Relaxed structures: amorphous SiO2/HfO2 with an oxide layer of 75% Cs and 25% Al

Each slab has the added oxide between SiO2 below and HfO2 above. Learned potentials melted, quenched and relaxed it. DFT then relaxed only its middle, for up to 12 steps.

A slab (Al2Cs6Hf24O102Si24), relaxed in r2SCAN:
158
Lattice="10.5 0 0 0 10.5 0 0 0 30" pbc="T T F"
O 4.816 9.271 5.315
O 5.303 1.534 5.441
O 2.946 6.941 5.538
O 7.318 10.379 5.526
O 1.127 8.597 5.629
O 5.71 4.229 5.742
Si 5.718 0.02 5.888
O 1.994 0.681 5.958
O 5.503 6.865 6.023
Si 4.252 7.87 6.031
O 0.053 6.23 6.105
O 7.854 5.862 6.241
Si 1.434 7.113 6.224
O 9.991 10.393 6.232
Si 5.011 2.874 6.323
O 3.381 3.003 6.289
O 0.699 2.908 6.398
Si 8.499 0.38 6.538
O 8.59 2.023 6.516
Si 6.28 5.552 6.529
Si 1.025 9.971 6.457
Si 2.096 2.129 6.714
Si 9.253 5.872 7.073
Si 9.8 2.844 7.245
O 5.594 0.103 7.512
O 3.852 8.416 7.498
O 9.397 4.352 7.612
O 1.685 7.072 7.843
O 5.571 2.79 7.868
O 1.512 9.627 7.987
O 8.112 10.235 7.981
O 6.005 5.307 8.13
O 2.183 1.842 8.319
O 9.069 6.907 8.336
Si 2.499 8.381 8.379
O 10.091 1.973 8.582
Si 6.66 10.375 8.694
Si 5.738 3.947 9.007
Si 0.964 1.919 9.414
O 6.108 9.086 9.489
O 6.934 1.002 9.855
O 4.39 3.708 9.871
O 2.883 8.229 9.907
O 6.968 3.963 10
Si 9.113 6.867 10.023
O 0.878 0.549 10.273
O 1.078 3.162 10.422
O 9.229 5.302 10.447
O 7.672 7.371 10.6
O 10.384 7.61 10.758
O 8.866 2.668 10.895
Si 6.401 8.354 10.941
Cs 4.033 0.552 11.021
Si 8.254 4.161 10.966
O 3.212 5.643 10.993
Si 3.363 7.237 11.112
Si 7.846 1.412 11.155
Si 3.891 4.218 11.335
O 4.956 7.535 11.281
O 8.994 0.345 11.64
Si 0.139 0.426 11.72
Si 1.224 3.191 12.087
O 2.907 3.175 12.094
O 6.595 9.358 12.131
O 6.722 1.956 12.218
O 5.178 4.277 12.282
O 2.295 7.653 12.266
Si 0.61 7.92 12.259
O 0.64 9.575 12.394
O 7.699 4.369 12.487
O 0.748 1.659 12.591
Si 6.413 3.434 12.931
O 0.626 4.302 12.972
O 10.409 7.363 13.53
Cs 4.846 8.475 14.223
O 6.135 3.17 14.442
Cs 8.575 9.367 14.512
Cs 9.181 5.227 14.989
O 5.719 5.813 15.471
Cs 2.625 1.517 15.598
Cs 2.437 5.932 15.675
Al 5.85 4.101 15.929
O 4.311 3.57 16.647
O 7.356 3.808 16.782
Al 5.836 6.792 16.898
O 4.488 7.936 17.003
O 7.183 7.915 16.991
O 5.663 5.551 18.216
O 9.512 2.347 18.414
O 2.283 2.376 18.384
O 2.315 10.13 18.397
O 9.431 10.104 18.414
O 2.273 4.88 18.51
O 9.516 4.862 18.526
O 2.205 7.614 18.47
O 9.513 7.612 18.485
Hf 4.036 3.541 18.638
Hf 7.805 3.498 18.64
Hf 7.766 8.867 18.628
O 5.855 9.967 18.572
O 5.889 2.602 18.68
Hf 3.957 8.877 18.66
Hf 0.633 3.534 18.975
Hf 0.605 8.761 18.959
O 7.457 7.35 19.941
Hf 9.372 0.936 20
Hf 2.387 0.956 20.003
Hf 5.879 0.983 19.995
Hf 2.38 6.223 19.995
Hf 9.348 6.216 19.98
O 4.237 7.375 19.99
Hf 5.85 6.121 20.094
O 7.695 2.025 20.188
O 4.059 2.06 20.16
O 0.639 2.084 20.364
O 4.143 4.813 20.414
O 7.578 4.815 20.366
O 0.615 7.327 20.393
O 0.635 4.832 20.523
O 7.697 10.041 20.451
O 0.626 10.054 20.488
O 4.035 10.067 20.458
O 2.371 0.705 22.131
O 5.867 0.702 22.133
O 9.371 0.701 22.137
O 2.373 5.955 22.139
O 5.869 5.951 22.142
O 9.368 5.951 22.142
O 2.366 3.428 22.334
O 5.867 3.427 22.333
O 9.372 3.424 22.332
O 2.367 8.68 22.337
O 5.87 8.674 22.332
O 9.368 8.675 22.328
Hf 0.619 4.54 22.626
Hf 4.117 4.542 22.627
Hf 7.621 4.541 22.624
Hf 0.617 9.791 22.618
Hf 4.12 9.789 22.619
Hf 7.618 9.79 22.618
Hf 2.368 1.952 23.719
Hf 5.867 1.954 23.717
Hf 9.369 1.955 23.72
Hf 2.368 7.205 23.723
Hf 5.87 7.203 23.724
Hf 9.369 7.207 23.721
O 0.626 0.659 24.091
O 4.12 0.659 24.091
O 7.612 0.662 24.089
O 4.114 3.099 24.147
O 7.62 3.101 24.144
O 0.625 5.912 24.095
O 4.119 5.908 24.101
O 7.62 5.911 24.097
O 4.12 8.349 24.145
O 0.614 8.352 24.146
O 7.62 8.352 24.145
O 0.617 3.099 24.152

A slab (Al2Cs6Hf24O102Si24), relaxed in r2SCAN:
158
Lattice="10.5 0 0 0 10.5 0 0 0 30" pbc="T T F"
O 3.835 1.949 5.271
O 5.42 7.312 5.27
O 7.179 9.641 5.432
O 4.566 9.791 5.354
O 4.214 4.76 5.518
O 2.009 0.063 5.705
O 2.869 7.014 5.809
O 0.617 8.298 5.762
Si 5.799 8.831 5.836
O 9.753 10.49 5.763
Si 3.579 0.453 5.914
O 0.619 5.64 5.897
Si 4.319 6.324 6.013
O 7.817 1.751 6.121
Si 3.627 3.347 6.117
Si 8.202 0.136 6.244
O 2.006 3.444 6.295
Si 0.658 9.84 6.259
O 9.778 3.491 6.405
Si 1.352 7.005 6.358
Si 0.667 4.243 6.728
Si 8.435 2.931 7.105
O 5.976 8.555 7.429
O 3.978 0.544 7.492
O 4.425 3.103 7.513
O 7.401 4.099 7.628
O 4.625 6.351 7.616
O 8.092 10.269 7.838
O 0.725 9.852 7.868
O 1.272 7.04 7.991
O 0.771 4.534 8.326
Si 4.677 1.736 8.351
Si 5.634 7.336 8.442
O 8.822 2.155 8.472
O 6.238 1.427 8.675
Si 1.137 8.523 8.787
Si 7.788 0.97 8.886
O 6.863 6.361 8.892
Si 7.023 4.748 9.077
O 2.546 8.834 9.529
O 3.696 1.722 9.623
O 5.661 4.045 9.704
O 5.108 8.153 9.714
Si 1.282 4.68 9.877
O 10.486 8.388 9.892
O 2.757 5.47 10.054
O 8.196 4.515 10.169
O 7.873 0.416 10.379
O 1.385 3.259 10.548
Si 3.834 8.746 10.492
O 0.328 5.612 10.893
Si 3.484 1.246 11.144
O 4.093 10.176 11.223
O 9.401 2.391 11.303
Si 5.353 3.63 11.262
Si 10.081 8.752 11.405
Si 8.338 3.553 11.487
Si 3.412 5.93 11.471
O 3.671 7.552 11.607
O 8.474 8.685 11.662
Al 0.626 2.238 11.758
O 4.396 2.435 11.849
O 6.78 3.143 11.815
Si 8.406 10.41 11.842
O 10.138 10.359 11.777
O 2.064 1.152 11.863
O 4.729 5.047 11.865
Si 0.746 6.174 12.364
O 0.493 7.799 12.377
O 2.304 5.762 12.639
O 8.655 4.349 12.858
O 7.712 0.382 13.144
O 0.475 3.009 13.363
Cs 6.564 7.303 13.54
O 0.071 5.621 13.71
Si 9.899 4.101 13.921
Cs 2.777 9.316 14.197
Cs 6.672 2.64 14.743
Cs 2.809 3.861 15.218
O 9.421 3.908 15.399
O 4.605 5.958 15.543
O 5.269 8.831 15.952
Cs 9.851 6.907 16.214
Cs 10.214 1.283 16.552
Al 6.464 9.68 16.846
O 7.03 0.824 16.873
Hf 4.499 7.203 16.905
O 2.665 8.09 16.893
O 7.753 8.556 17.183
O 3.408 3.233 18.504
O 5.87 6.711 18.534
O 0.691 9.498 18.528
O 0.68 3.368 18.561
O 3.38 6.227 18.556
O 5.87 9.794 18.621
O 6.072 3.015 18.748
O 0.781 6.33 18.709
Hf 7.139 1.201 18.83
O 8.418 6.23 18.785
Hf 1.958 7.995 18.754
O 8.559 2.648 19.039
Hf 2.174 4.633 19.103
Hf 7.423 8.114 19.082
Hf 7.481 4.492 19.267
O 8.469 10.296 19.361
O 3.582 8.328 19.98
Hf 4.527 2.855 20.102
O 3.61 1.052 20.177
Hf 10.219 2.955 20.201
Hf 4.697 6.445 20.225
Hf 10.197 9.772 20.224
Hf 9.968 6.343 20.286
Hf 4.723 9.981 20.33
O 8.924 8.07 20.436
O 8.897 4.575 20.636
O 3.589 4.677 20.608
O 0.46 1.127 20.679
O 6.149 1.108 20.668
O 6.147 4.852 20.667
O 0.917 8.051 20.73
O 6.077 8.113 20.742
O 0.914 4.644 20.772
O 4.933 2.899 22.386
O 10.187 2.883 22.387
O 4.936 6.389 22.386
O 10.191 6.386 22.388
O 4.934 9.886 22.379
O 10.184 9.892 22.381
O 2.212 2.893 22.585
O 7.461 2.892 22.581
O 2.214 6.39 22.582
O 7.466 6.387 22.575
O 2.211 9.891 22.574
O 7.458 9.888 22.585
Hf 1.096 1.14 22.868
Hf 6.349 1.141 22.867
Hf 1.099 4.641 22.873
Hf 6.345 4.641 22.871
Hf 1.099 8.141 22.865
Hf 6.348 8.136 22.867
Hf 3.682 2.892 23.972
Hf 8.932 2.888 23.969
Hf 3.684 6.391 23.971
Hf 8.932 6.387 23.968
Hf 3.682 9.89 23.962
Hf 8.935 9.887 23.967
O 4.975 1.142 24.334
O 10.226 1.136 24.341
O 4.976 4.644 24.346
O 10.225 4.636 24.343
O 4.976 8.141 24.338
O 10.226 8.143 24.335
O 2.535 1.139 24.393
O 7.786 1.141 24.395
O 2.535 4.644 24.402
O 7.784 4.641 24.397
O 2.535 8.144 24.392
O 7.785 8.134 24.395

A slab (Al2Cs6Hf24O102Si24), relaxed in r2SCAN:
158
Lattice="10.5 0 0 0 10.5 0 0 0 30" pbc="T T F"
O 3.696 0.195 5.337
O 1.957 2.213 5.375
O 0.95 10.071 5.424
O 6.264 9.827 5.537
O 7.103 7.134 5.71
O 8.821 9.131 5.72
Si 2.177 0.62 5.797
O 6.562 4.452 5.805
O 9.173 5.46 5.801
O 1.336 4.87 5.891
O 3.919 3.954 6.15
O 0.394 7.495 6.052
Si 5.102 0.3 6.194
Si 2.313 3.588 6.241
Si 7.601 5.665 6.247
Si 7.304 8.705 6.165
Si 10.387 9.056 6.208
O 5.554 1.892 6.313
Si 0.138 5.901 6.402
Si 5.445 3.518 6.607
O 2.238 0.575 7.406
O 4.855 10.169 7.678
O 2.057 3.175 7.789
O 6.982 8.707 7.779
O 10.259 9.547 7.751
O 7.612 5.646 7.87
O 0.058 5.784 8.016
O 5.776 3.847 8.197
Si 1.889 1.726 8.473
Si 5.565 8.991 8.543
O 4.657 7.613 8.583
O 0.335 1.472 8.869
Si 6.919 4.729 9.001
O 2.059 7.036 9.028
Si 10.296 10.442 9.079
Si 0.908 5.939 9.431
O 2.933 1.404 9.648
Si 3.535 7.135 9.671
O 8.829 0.219 9.798
O 7.92 3.728 9.779
O 5.755 9.525 10.047
O 6.392 5.742 10.107
O 1.643 4.658 10.163
O 3.917 5.686 10.25
O 0.717 9.651 10.16
O 10.426 6.542 10.602
O 3.506 8.055 11.024
Si 3.108 1.421 11.242
O 4.599 3.801 11.207
Si 2.999 4.417 11.193
Si 8.541 0.677 11.336
Si 8.021 3.758 11.4
Si 5.5 5.169 11.354
Si 5.648 10.14 11.529
O 4.612 0.903 11.616
O 2.513 2.831 11.72
Si 0.782 9.98 11.736
O 8.447 2.239 11.754
O 7.169 0.055 11.918
O 9.213 4.677 11.937
O 2.092 0.385 12.028
O 9.889 0.243 12.149
Si 10.037 6.053 12.114
O 6.732 4.309 12.186
O 5.338 6.474 12.348
Si 4.259 7.696 12.442
O 2.98 5.189 12.6
O 5.178 9.064 12.656
O 0.845 8.761 12.753
O 9.261 7.27 12.947
O 0.648 5.61 13.148
Cs 0.456 2.669 13.502
O 3.308 7.535 13.711
Al 2.183 6.113 13.905
Si 10.295 8.178 13.874
Cs 4.837 3.401 14.516
O 0.815 7.421 14.898
O 9.597 9.171 14.937
Cs 6.617 7.862 15.149
Cs 3.054 9.988 15.215
O 2.545 5.182 15.353
Cs 10.131 4.602 16.267
O 5.054 0.947 16.494
Hf 0.054 8.342 16.706
Al 2.892 5.883 16.888
O 8.869 7.197 16.898
O 4.56 6.42 17.12
Cs 8.142 0.883 17.222
O 1.445 6.948 17.242
O 0.679 10.216 17.342
Hf 4.765 1.36 18.303
O 6.188 2.842 18.418
O 2.505 4.968 18.37
O 2.955 2.409 18.455
O 10.427 2.459 18.517
O 6.69 8.05 18.721
Hf 1.429 1.046 18.757
Hf 8.396 6.826 18.809
O 10.222 8.044 18.843
O 3.255 10.383 18.833
Hf 5.09 6.694 18.988
O 9.851 5.343 19.084
O 6.939 5.477 19.089
O 3.122 7.477 19.128
Hf 1.245 6.396 19.261
O 5.854 0.128 19.399
Hf 3.029 3.738 20.042
O 8.519 10.252 20.008
Hf 10.207 3.569 20.142
Hf 6.392 3.733 20.097
O 4.654 5.033 20.062
O 1.2 10.22 20.244
Hf 3.014 9.045 20.287
Hf 6.76 9.315 20.369
Hf 10.044 9.192 20.518
O 1.39 2.328 20.629
O 8.306 3.067 20.639
O 1.368 4.83 20.573
O 4.737 2.55 20.66
O 8.403 7.726 20.713
O 4.923 8.168 20.693
O 1.318 7.775 20.786
O 3.084 0.737 22.321
O 6.589 0.737 22.321
O 10.087 0.736 22.322
O 3.092 5.987 22.321
O 6.593 5.987 22.317
O 10.089 5.986 22.32
O 3.093 3.264 22.521
O 6.594 3.265 22.518
O 10.092 3.264 22.519
O 3.092 8.515 22.515
O 6.59 8.514 22.512
O 10.092 8.514 22.515
Hf 1.341 2.152 22.806
Hf 4.844 2.154 22.805
Hf 8.342 2.152 22.807
Hf 1.342 7.403 22.802
Hf 4.841 7.403 22.8
Hf 8.341 7.402 22.8
Hf 3.093 4.738 23.907
Hf 6.594 4.742 23.905
Hf 10.092 4.738 23.907
Hf 3.09 9.99 23.905
Hf 6.59 9.987 23.904
Hf 10.09 9.989 23.905
O 1.339 0.784 24.279
O 4.838 0.785 24.277
O 8.34 0.785 24.282
O 1.341 3.592 24.335
O 4.845 3.595 24.332
O 8.343 3.595 24.332
O 1.343 6.034 24.276
O 4.844 6.035 24.274
O 8.341 6.038 24.278
O 1.34 8.843 24.327
O 4.841 8.843 24.328
O 8.339 8.844 24.324

A slab (Al2Cs6Hf24O102Si24), relaxed in r2SCAN:
158
Lattice="10.5 0 0 0 10.5 0 0 0 30" pbc="T T F"
O 8.274 3.358 5.202
O 6.327 1.685 5.283
O 5.627 4.313 5.518
O 10.084 5.055 5.611
O 4.597 10.316 5.643
O 1.891 0.118 5.742
Si 6.782 3.162 5.774
O 0.167 2.249 5.917
O 9.786 10.264 6.043
Si 9.652 3.538 6.058
O 1.067 7.062 6.064
O 9.02 7.674 6.084
O 7.184 9.766 6.146
Si 5.993 0.391 6.211
O 3.271 8.268 6.283
Si 0.534 0.724 6.446
O 3.303 5.57 6.359
Si 10.114 6.482 6.422
Si 3.222 9.884 6.364
Si 8.67 9.215 6.574
Si 4.653 4.762 6.783
Si 2.508 6.942 6.776
O 6.888 3.154 7.402
O 4.352 3.371 7.62
O 9.363 3.619 7.641
O 5.704 0.952 7.735
O 5.41 5.811 7.749
O 3.261 10.345 7.916
O 9.987 6.098 8.014
O 0.81 0.624 8.075
Si 5.638 2.513 8.208
O 8.748 9.251 8.196
O 2.224 7.022 8.368
Si 9.175 4.836 8.68
O 6.569 7.898 8.693
O 7.698 5.417 8.944
Si 6.348 6.304 8.949
Si 2.168 0.381 8.965
Si 7.691 8.891 9.363
O 5.648 2.57 9.803
O 2.3 1.686 9.912
Si 2.174 6.577 9.877
O 6.799 10.142 9.925
O 2.43 5.024 10.127
O 2.234 9.701 10.087
O 9.819 4.675 10.189
O 5.593 5.868 10.328
O 0.693 6.998 10.397
O 3.363 7.431 10.618
O 8.606 8.415 10.555
Cs 9.386 1.463 10.672
Si 3.183 8.923 11.165
Si 10.31 5.925 11.255
Si 5.427 2.42 11.402
O 4.654 9.61 11.44
Si 6.223 10.105 11.459
Si 2.349 1.768 11.565
Al 2.261 4.659 11.82
O 6.335 1.184 11.941
O 3.95 1.952 11.873
Si 5.306 5.386 11.852
O 5.923 3.831 12.038
O 9.045 6.591 11.953
O 1.675 3.076 12.113
O 1.468 0.6 12.272
Si 8.68 8.226 12.257
O 0.829 5.457 12.426
O 7.251 9.289 12.373
O 3.814 5.189 12.453
O 2.323 8.768 12.537
O 10.061 9.17 12.548
O 6.07 6.492 12.742
Si 1.043 9.688 13.077
O 8.2 7.703 13.85
Si 6.677 7.191 14.073
O 1.116 9.762 14.646
Cs 2.648 6.863 14.761
O 5.761 8.326 14.832
Cs 5.675 3.305 15.3
O 6.56 6.063 15.286
Cs 8.889 10.228 15.864
Cs 9.275 5.324 16.117
Cs 3.495 10.36 16.201
Al 6.008 7.417 16.37
O 7.752 2.505 16.935
O 4.514 7.374 17.219
O 7.478 7.753 17.21
O 5.41 1.001 18.677
O 9.658 1.363 18.816
Hf 7.872 2.575 18.792
O 2.426 1.321 18.882
O 9.549 3.882 18.89
O 2.281 6.581 18.896
O 9.595 6.626 18.893
O 2.366 9.094 18.882
O 9.567 9.152 18.931
O 5.905 3.657 18.951
O 2.458 3.798 18.95
Hf 4.017 7.825 19.081
Hf 7.893 7.935 19.105
O 5.923 8.743 19.143
Hf 4.161 2.413 19.368
Hf 0.746 2.515 19.368
Hf 0.703 7.774 19.423
O 7.592 1.037 20.23
O 4.398 6.221 20.242
O 7.479 6.254 20.166
Hf 9.406 0.032 20.418
Hf 2.466 5.191 20.399
Hf 9.422 5.196 20.413
Hf 5.877 10.376 20.352
Hf 5.989 4.931 20.5
Hf 2.437 10.435 20.47
O 0.709 1.12 20.801
O 0.694 6.33 20.83
O 4.158 1.107 20.864
O 0.695 3.842 20.904
O 4.174 3.801 20.947
O 7.771 3.838 20.906
O 0.723 9.096 20.946
O 4.077 9.059 20.871
O 7.783 9.11 20.895
O 2.448 4.989 22.578
O 5.95 4.993 22.579
O 9.441 4.993 22.58
O 2.448 10.238 22.573
O 5.949 10.241 22.575
O 9.44 10.242 22.574
O 2.451 2.462 22.769
O 5.953 2.465 22.774
O 9.451 2.466 22.772
O 2.451 7.712 22.771
O 5.951 7.714 22.775
O 9.45 7.715 22.773
Hf 0.701 3.578 23.061
Hf 4.202 3.578 23.06
Hf 7.701 3.583 23.063
Hf 0.701 8.826 23.056
Hf 4.203 8.827 23.058
Hf 7.7 8.832 23.06
Hf 2.451 0.99 24.156
Hf 5.952 0.992 24.16
Hf 9.45 0.993 24.159
Hf 2.451 6.241 24.161
Hf 5.952 6.242 24.164
Hf 9.449 6.243 24.164
O 0.7 4.947 24.532
O 4.201 4.947 24.534
O 7.699 4.949 24.542
O 0.699 10.197 24.526
O 4.2 10.196 24.529
O 7.699 10.198 24.536
O 0.702 2.138 24.585
O 4.2 2.137 24.586
O 7.702 2.139 24.587
O 0.702 7.389 24.586
O 4.2 7.389 24.588
O 7.702 7.391 24.589

A slab (Al2Cs6Hf24O102Si24), relaxed in r2SCAN:
158
Lattice="10.5 0 0 0 10.5 0 0 0 30" pbc="T T F"
O 10.432 10.447 5.03
O 2.629 0.649 5.13
O 0.204 5.222 5.128
O 2.8 4.302 5.247
O 7.85 9.579 5.153
O 0.784 2.546 5.308
O 8.093 5.905 5.319
O 5.471 4.987 5.359
O 6.049 7.687 5.512
O 9.876 7.841 5.481
O 5.212 10.276 5.527
Si 1.084 0.961 5.611
Si 1.238 4.073 5.709
Si 9.383 9.387 5.723
O 4.524 2.376 5.843
Si 6.55 6.152 5.826
Si 9.622 6.257 5.828
Si 4.257 4.004 5.942
Si 6.425 9.243 5.911
Si 4.026 0.804 5.999
O 1.032 0.646 7.199
O 1.184 4.244 7.321
O 9.28 9.691 7.328
O 6.723 6.075 7.42
O 9.85 6.064 7.447
O 3.598 0.367 7.532
O 4.113 4.438 7.5
O 6.734 9.429 7.513
Si 2.177 0.593 8.321
Si 0.467 5.274 8.341
Si 8.024 10.09 8.276
O 7.815 1.216 8.367
O 4.569 7.601 8.408
O 5.628 2.714 8.646
Si 5.86 6.623 8.748
Si 4.671 3.982 8.939
O 1.58 6.221 9.049
O 2.506 9.585 9.081
Si 7.049 2.322 9.218
O 8.043 3.594 9.174
O 1.886 1.54 9.544
O 5.42 5.272 9.539
Si 3.77 8.611 9.488
O 10.31 4.612 9.674
O 7.925 9.613 9.791
O 6.719 7.388 9.914
O 3.615 3.489 10.039
Si 9.272 3.541 10.212
O 5.082 9.42 10.164
O 9.997 2.096 10.257
Si 6.627 8.913 10.492
O 3.137 7.647 10.618
Si 1.786 6.667 10.656
O 6.761 1.955 10.772
Si 0.936 1.678 10.854
Si 2.953 3.858 11.463
O 2.471 5.367 11.485
O 0.562 7.169 11.455
O 1.671 2.862 11.682
O 8.603 3.637 11.716
O 0.768 0.388 11.774
Si 7.499 2.472 12.124
O 6.909 9.21 12.054
O 8.155 1.155 12.729
O 3.936 3.527 12.717
Cs 4.217 0.311 12.916
Cs 8.684 6.514 13.051
O 9.347 9.476 13.058
O 6.454 3.103 13.155
Si 7.828 10.085 13.17
Si 0.265 10.269 13.221
Si 5.109 3.693 13.869
Cs 3.22 7.201 13.883
O 1.462 9.386 13.858
O 0.191 0.886 14.427
O 5.287 5.177 14.407
Cs 1.143 3.877 14.526
O 7.047 10.062 14.521
O 4.811 2.87 15.251
Al 1.44 10.419 15.358
O 2.949 0.738 15.501
O 9.426 5.354 15.543
Cs 8.22 2.304 15.981
O 3.18 5.619 16.333
Hf 4.967 4.727 16.499
O 0.931 9.552 16.74
O 6.788 5.272 16.955
Hf 3.848 1.545 17.088
Cs 7.167 9.308 17.204
O 0.908 4.338 17.275
Hf 9.689 5.487 17.39
O 4.607 3.253 17.853
Hf 2.394 5.792 18.149
O 0.608 6.832 18.084
O 4.615 0.293 18.321
O 2.28 1.43 18.259
O 9.921 1.217 18.396
O 4.691 5.786 18.44
O 2.903 7.902 18.546
Hf 1.054 8.801 18.493
Al 6.641 5.885 18.602
O 8.385 6.588 18.567
Hf 0.779 2.779 18.685
O 9.416 3.938 18.776
O 2.374 4.044 19.189
O 9.717 8.975 19.37
O 6.341 7.45 19.497
O 6.535 4.425 19.695
Hf 3.417 0.464 20.039
Hf 4.283 4.111 19.997
Hf 4.365 7.542 19.973
Hf 9.419 0.534 20.168
O 1.612 9.829 20.213
Hf 8.329 7.775 20.279
O 3.176 5.959 20.388
Hf 8.352 3.96 20.458
O 0.642 2.166 20.575
O 3.748 2.316 20.584
O 8.216 2.002 20.672
O 4.43 9.398 20.693
O 7.669 9.649 20.69
O 8.121 5.953 21.149
O 10.23 4.337 21.943
O 5.173 7.412 21.92
O 5.024 4.453 21.963
O 10.288 7.649 22.007
O 10.257 0.357 22.083
O 2.338 7.705 22.128
O 5.149 0.74 22.185
O 2.415 4.244 22.187
O 2.355 0.587 22.273
Hf 1.515 2.451 22.414
Hf 1.308 5.906 22.433
Hf 6.341 9.4 22.42
O 7.61 3.944 22.477
Hf 1.226 9.402 22.497
Hf 6.551 5.77 22.604
O 7.586 7.796 22.648
O 7.66 0.312 23.073
Hf 3.825 7.678 23.542
Hf 6.462 2.249 23.563
Hf 9.189 4.13 23.661
Hf 3.944 4.379 23.696
Hf 9.247 7.471 23.698
Hf 3.877 0.492 23.794
Hf 9.422 0.792 23.794
O 0.185 2.455 23.94
O 3.101 2.456 23.865
O 10.495 5.882 24.002
O 2.681 5.996 24.031
O 5.173 6.208 23.978
O 5.12 9.215 23.99
O 8.055 5.822 24.121
O 2.57 9.339 24.103
O 10.093 9.366 24.146
O 8.272 2.402 24.502
O 5.633 3.735 24.482
O 5.402 1.182 24.802

A slab (Al2Cs6Hf24O102Si24), relaxed in r2SCAN:
158
Lattice="10.5 0 0 0 10.5 0 0 0 30" pbc="T T F"
O 8.019 7.15 5.224
O 6.321 9.27 5.329
O 5.318 6.712 5.476
O 4.869 4.063 5.617
O 8.17 0.663 5.679
Si 6.573 7.713 5.802
O 5.598 1.404 5.851
O 0.346 6.641 5.871
O 3.066 2.214 6.029
Si 6.651 0.181 6.116
O 2.818 5.676 6.122
Si 4.449 5.534 6.216
O 0.367 1.914 6.267
Si 4.62 2.615 6.349
Si 9.285 6.987 6.262
O 8.524 3.012 6.448
Si 9.27 1.555 6.544
O 1.88 10.378 6.594
Si 1.857 1.486 6.826
Si 1.638 6.504 6.873
O 9.398 8.479 6.915
O 8.886 5.684 7.145
O 2.342 7.92 7.193
O 6.735 7.722 7.422
Si 8.494 4.187 7.561
O 6.513 10.289 7.714
O 4.791 5.529 7.812
Si 1.972 9.331 7.828
O 9.37 0.597 7.868
O 4.869 2.918 7.95
Si 9.541 9.507 8.171
O 7.057 4.287 8.261
O 1.124 5.967 8.339
O 2.27 1.735 8.414
Si 6.81 8.898 8.532
O 9.59 3.572 8.589
Si 5.484 4.293 8.606
O 0.569 9.319 8.664
O 3.149 9.835 8.82
O 8.313 9.041 9.175
O 5.625 8.943 9.624
O 4.504 1.043 9.777
Si 3.007 1.728 9.846
Si 1.285 5.735 9.986
Si 4.331 9.929 9.992
Si 9.973 3.368 10.123
O 5.288 4.586 10.159
O 3.157 3.232 10.334
O 0.788 4.241 10.293
O 10.261 1.841 10.473
O 2.858 5.787 10.492
Cs 7.274 1.253 10.787
O 2.113 0.899 10.892
Si 3.833 4.542 10.913
O 8.683 3.819 11.003
O 0.37 6.656 10.979
O 4.22 9.778 11.586
Si 0.696 1.148 11.668
O 10.462 10.45 12.32
Cs 8.305 8.722 12.41
O 4.871 1.891 12.52
Si 8.328 4.233 12.539
O 4.218 4.48 12.473
O 8.828 5.786 12.63
Si 10.455 6.303 12.588
O 1.059 2.341 12.753
O 6.779 3.857 12.812
O 0.827 4.961 12.941
Si 4.751 0.205 12.959
Si 5.211 3.335 13.176
O 6.27 10.326 13.212
O 9.294 3.422 13.578
Si 0.463 3.539 13.642
O 0.162 7.45 13.617
Cs 3.193 7.3 13.856
O 3.724 10.454 14.132
O 5.008 3.378 14.731
Cs 1.104 0.053 15.041
O 0.964 3.497 15.142
Cs 5.908 0.673 16.133
O 3.281 5.225 16.055
Cs 8.706 5.512 16.074
Al 4.567 4.006 16.293
Al 1.94 4.147 16.457
O 3.226 3.002 17.078
O 6.168 3.773 17.051
O 0.727 4.303 17.752
O 8.412 2.039 18.803
O 8.395 4.544 18.797
O 4.943 1.921 18.922
O 1.338 7.311 18.941
O 8.35 7.293 18.911
O 4.88 9.707 18.866
O 1.351 9.775 18.86
O 8.346 9.758 18.863
O 1.358 2.122 19.045
Hf 6.612 3.419 18.959
O 4.774 4.448 19.022
O 4.855 7.265 18.971
Hf 3.256 3.093 19.116
Hf 10.073 3.317 19.102
Hf 3.117 8.585 19.318
Hf 10.087 8.637 19.332
Hf 6.614 8.556 19.361
O 2.777 4.738 20.293
Hf 1.351 0.687 20.431
Hf 8.344 0.757 20.384
Hf 4.822 5.871 20.403
Hf 8.357 5.877 20.37
Hf 4.92 0.638 20.451
O 10.222 4.806 20.495
Hf 1.329 6.031 20.486
O 6.626 4.823 20.554
O 3.111 9.995 20.698
O 6.638 9.992 20.73
O 10.101 10.048 20.709
O 6.644 2.034 20.847
O 3.178 1.985 20.884
O 10.06 2.062 20.867
O 3.099 7.295 20.909
O 6.596 7.288 20.904
O 10.07 7.347 20.904
O 1.354 0.901 22.559
O 4.864 0.902 22.56
O 8.359 0.904 22.559
O 1.359 6.15 22.564
O 4.854 6.152 22.566
O 8.364 6.154 22.566
O 1.363 3.429 22.747
O 4.857 3.43 22.752
O 8.36 3.429 22.752
O 1.36 8.676 22.757
O 4.859 8.678 22.754
O 8.357 8.678 22.755
Hf 3.109 2.312 23.038
Hf 6.609 2.313 23.04
Hf 10.111 2.31 23.039
Hf 3.109 7.559 23.049
Hf 6.608 7.562 23.046
Hf 10.108 7.559 23.049
Hf 1.361 4.894 24.145
Hf 4.858 4.895 24.147
Hf 8.362 4.895 24.145
Hf 1.359 10.145 24.143
Hf 4.86 10.146 24.143
Hf 8.359 10.149 24.144
O 3.107 0.936 24.506
O 6.611 0.941 24.515
O 10.108 0.939 24.514
O 3.105 6.185 24.523
O 6.609 6.188 24.517
O 10.114 6.188 24.523
O 3.109 3.742 24.572
O 6.609 3.748 24.568
O 10.113 3.745 24.566
O 3.111 8.996 24.575
O 6.607 8.999 24.572
O 10.107 8.998 24.572
